Relaxed structures from a DFT study of the etch step (*O)2SiF2 + COF2(g) → (*O)SiF3 + *OCOF (COF2 breaking the Si-O back bond; once the site has reacted with 1 HF) on α-cristobalite SiO2(101) with 4.9 F per nm²

They can include metastable forms, forms that only their symmetry keeps from distorting, and reference structures, such as a clean host or a free molecule. Many lattices were held, and may come from another functional. Learned potentials proposed many of the starting structures, and made any amorphous part.

A slab (1 C, 11 F, 9 H, 57 O and 32 Si atoms), relaxed in r2SCAN+rVV10 with the first 40 atoms held:
110
Lattice="12.8567 0 0 -2.0524 12.6918 0 0 0 25" pbc="T T F"
H 7.08 2.814 6
H 3.353 5.987 6
H -0.375 9.16 6
H 8.755 12.333 6
H 1.73 0.184 6.474
H 10.859 3.357 6.474
H 7.132 6.53 6.474
H 3.405 9.703 6.474
O 5.86 1.102 7.332
O 2.133 4.275 7.332
O 11.262 7.448 7.332
O 7.535 10.621 7.332
Si 6.589 2.542 7.355
Si 2.862 5.715 7.355
Si -0.866 8.888 7.355
Si 8.264 12.061 7.355
Si 2.254 0.295 7.843
O 9.267 0.518 7.774
Si 11.383 3.467 7.843
O 5.539 3.691 7.774
Si 7.656 6.64 7.843
O 1.812 6.864 7.774
Si 3.929 9.813 7.843
O 10.941 10.037 7.774
O 0 2.816 7.898
O 9.129 5.989 7.898
O 5.402 9.162 7.898
O 1.675 12.335 7.898
Si 5.232 0.017 8.345
O 2.383 1.84 8.29
Si 1.505 3.19 8.345
O 11.512 5.013 8.29
Si 10.634 6.363 8.345
O 7.785 8.186 8.29
Si 6.907 9.536 8.345
O 4.058 11.358 8.29
O 7.806 2.577 8.414
O 4.078 5.75 8.414
O 0.351 8.923 8.414
O 9.481 12.096 8.414
Si 9.1 1.715 8.845
Si 5.377 4.891 8.849
Si 1.651 8.064 8.847
Si 10.779 11.239 8.844
O 10.405 2.672 8.87
O 6.682 5.844 8.867
O 2.951 9.025 8.866
O -0.774 12.198 8.868
O 1.524 3.876 9.801
O 10.672 7.004 9.828
O 6.972 10.172 9.823
O 5.235 0.63 9.851
O 8.893 1.11 10.335
O 5.191 4.289 10.339
O 1.469 7.462 10.332
O 10.595 10.644 10.328
Si 1.113 3.645 11.337
Si 10.166 6.725 11.335
O 5.75 8.414 11.315
Si 6.417 9.887 11.318
Si 4.723 0.457 11.364
O 9.493 5.257 11.352
O 11.239 0.762 11.483
O 0.606 2.126 11.484
O 2.058 11.693 11.584
Si 9.725 1.264 11.709
O 5.264 10.938 11.721
O 3.654 1.592 11.777
O 7.351 3.792 11.793
Si 5.874 4.434 11.804
O -0.023 4.696 11.781
O 3.598 6.958 11.833
Si 2.126 7.618 11.805
O 9.086 7.84 11.769
O -0.095 10.148 11.773
Si -1.587 10.764 11.794
H 5.544 11.833 11.946
Si 12.641 0.986 12.247
O 9.732 2.789 12.224
O 5.989 5.978 12.245
O 2.279 9.168 12.222
O 6.094 0.772 12.284
O 2.414 3.875 12.262
Si 8.843 4.128 12.294
Si 5.1 7.319 12.294
O 7.676 9.97 12.338
O -1.438 12.31 12.251
O 11.411 6.81 12.36
Si 1.365 10.478 12.385
O 9.06 0.29 12.824
Si 3.546 2.861 12.786
Si -0.169 5.941 12.81
O 1.159 6.845 12.837
Si 8.955 9.093 12.787
O 10.315 9.955 12.803
O 4.968 3.61 12.861
C 5.972 0.832 13.609
F 12.351 1.446 13.726
F 8.824 4.646 13.777
F 5.101 7.875 13.765
F 1.21 10.843 13.9
F 6.986 1.547 14.104
F 3.143 2.378 14.219
F 8.713 8.558 14.24
O 5.122 0.365 14.288
F -0.408 5.386 14.256
Si 7.3 12.532 14.346
F 8.643 11.727 14.433
F 6.113 11.625 14.801
F 9.482 1.08 15.284

A slab (1 C, 11 F, 9 H, 57 O and 32 Si atoms), relaxed in r2SCAN+rVV10 with the first 40 atoms held:
110
Lattice="12.8567 0 0 -2.0524 12.6918 0 0 0 25" pbc="T T F"
H 7.08 2.814 6
H 3.353 5.987 6
H -0.375 9.16 6
H 8.755 12.333 6
H 1.73 0.184 6.474
H 10.859 3.357 6.474
H 7.132 6.53 6.474
H 3.405 9.703 6.474
O 5.86 1.102 7.332
O 2.133 4.275 7.332
O 11.262 7.448 7.332
O 7.535 10.621 7.332
Si 6.589 2.542 7.355
Si 2.862 5.715 7.355
Si -0.866 8.888 7.355
Si 8.264 12.061 7.355
Si 2.254 0.294 7.843
O 9.266 0.518 7.774
Si 11.383 3.467 7.843
O 5.539 3.691 7.774
Si 7.656 6.64 7.843
O 1.812 6.864 7.774
Si 3.929 9.813 7.843
O 10.942 10.037 7.774
O 0 2.816 7.898
O 9.129 5.989 7.898
O 5.402 9.162 7.898
O 1.675 12.335 7.898
Si 5.232 0.017 8.345
O 2.383 1.84 8.29
Si 1.505 3.19 8.345
O 11.512 5.013 8.29
Si 10.634 6.363 8.345
O 7.785 8.186 8.29
Si 6.907 9.536 8.345
O 4.058 11.358 8.29
O 7.806 2.577 8.414
O 4.078 5.75 8.414
O 0.351 8.923 8.414
O 9.48 12.096 8.414
Si 5.378 4.893 8.847
Si 1.651 8.067 8.846
Si 10.776 11.239 8.842
Si 9.097 1.71 8.856
O 10.406 2.666 8.87
O 6.683 5.844 8.868
O 2.953 9.024 8.868
O -0.771 12.192 8.869
O 5.265 0.63 9.847
O 1.559 3.863 9.815
O 10.662 6.997 9.832
O 6.951 10.178 9.822
O 8.863 1.11 10.345
O 5.182 4.297 10.334
O 1.46 7.482 10.336
O 10.561 10.642 10.321
Si 4.639 0.418 11.303
O 0.433 2.085 11.307
Si 1.035 3.578 11.311
O 9.415 5.263 11.328
Si 10.129 6.713 11.33
O 5.825 8.313 11.276
Si 6.392 9.838 11.297
O 1.964 11.65 11.471
O 11.121 0.666 11.614
O 3.549 1.565 11.616
O 5.214 10.883 11.613
O -0.069 4.673 11.733
Si 9.623 1.249 11.76
O 7.299 3.758 11.843
Si 5.82 4.399 11.82
O 3.58 6.986 11.842
Si 2.096 7.619 11.818
O 9.062 7.842 11.763
O -0.163 10.107 11.776
Si -1.64 10.762 11.793
Si 12.577 0.973 12.223
O 9.706 2.801 12.204
O -1.471 12.31 12.236
Si 8.802 4.128 12.289
O 5.929 5.926 12.32
Si 5.098 7.299 12.288
O 2.217 9.165 12.281
O 7.627 9.959 12.347
O 5.84 0.738 12.414
O 2.252 3.699 12.372
O 11.366 6.767 12.367
Si 1.294 10.477 12.358
H 4.75 10.845 12.466
Si 3.489 2.741 12.737
O 4.857 3.573 12.813
Si -0.201 5.899 12.785
O 1.128 6.806 12.817
Si 8.911 9.086 12.787
O 10.261 9.963 12.807
O 8.895 0.394 12.932
C 6.032 0.132 13.564
F 12.462 1.554 13.683
F 5.1 7.946 13.725
F 8.815 4.661 13.769
F 1.124 10.969 13.839
O 3.809 11.674 13.835
F 3.27 2.066 14.139
F -0.417 5.323 14.227
F 8.676 8.547 14.241
F 8.798 11.967 14.273
Si 7.319 12.494 14.353
F 6.495 1.002 14.453
F 6.398 11.306 14.77
F 9.313 0.913 15.451
